Crystal record: Sr2Ag2TeSBr2 (Imma)

This crystal was derived from SrAgTeCl (P4/nmm; itself a constructed crystal) by replacing Cl by Br, then replacing 50% of the Te by S in an ordered pattern.

Structure relaxed by HSE06 in the program VASP. Relaxed separately: r2SCAN (VASP) and the machine-learned potential PET-OMAD-S.

Computing times, on virtual CPUs of a shared Intel Xeon server
Method | k-points | One run
HSE06 (VASP) | 2×2×2 | 7.6 min on 8 CPUs
r2SCAN (VASP) | 4×4×4 | 4.5 min on 4 CPUs
SCAN (VASP) | 4×4×4 | 7 min on 4 CPUs
TPSSh (VASP) | 2×2×2 | 3.7 min on 12 CPUs
PET-OMAD-S | n/a | under 1 s on 1 CPU
One run is the wall time to compute the 16-atom cell from scratch, at fixed geometry with those k-points, plus any analysis of its bands, orbitals and charges, which differs between methods. Semilocal runs correct the energies, forces and stresses of HSE06 (VASP) for a coarse k-mesh, and a single run's time leaves them out.

A machine-learned potential finds that this structure, once disturbed, distorts and gains at least 56 meV per atom. Spin-orbit coupling is left out of the properties listed below, though the crystal holds Te. The formation energy's elemental references include the Br2 molecule and the S8 molecule. The HSE06 k-mesh is coarse, which can put its gap about 0.1 eV off.

The crystal is orthorhombic (Imma). Its primitive cell in extended XYZ format, in Å:
16
Lattice="-4.7898 4.7898 0 -4.7589 -4.7589 0 4.7744 -0.0154 9.4883" pbc="T T T"
Br 0.017 0.017 4.744
Br -4.791 -0.001 4.744
Br -2.396 -2.396 4.744
Br -2.378 2.412 4.744
Sr -7.162 0.023 2.734
Sr -2.387 0.008 2.88
Sr -0.008 2.387 6.755
Sr 0.008 -2.387 6.608
Ag -0.147 0.147 0
Ag -4.627 -0.132 0
Ag -2.526 -2.232 0
Ag -2.248 2.248 0
S 2.387 -0.008 8.006
S -4.767 -2.372 1.482
Te -2.387 0.008 8.009
Te -4.782 2.403 1.48

At 0 K, PET-OMAD-S finds it unstable against strain.

Property | HSE06 | r2SCAN | PET-OMAD-S
Band gap (eV) | 1.68 | 1.27 | n/a
Formation energy (eV/atom) | −1.331 | −1.409 | −1.244
Volume per atom (Å³) | 27.03 | 26.90 | 25.41
Harmonic-mean electron mass (m_e) | n/a | 0.259 | n/a

In HSE06 the gap is direct in this ordered cell; the valence edge is mainly Te p, S p and Ag d. Local-orbital LDA in the program SIESTA disagrees on the band gap, giving 0.73 eV.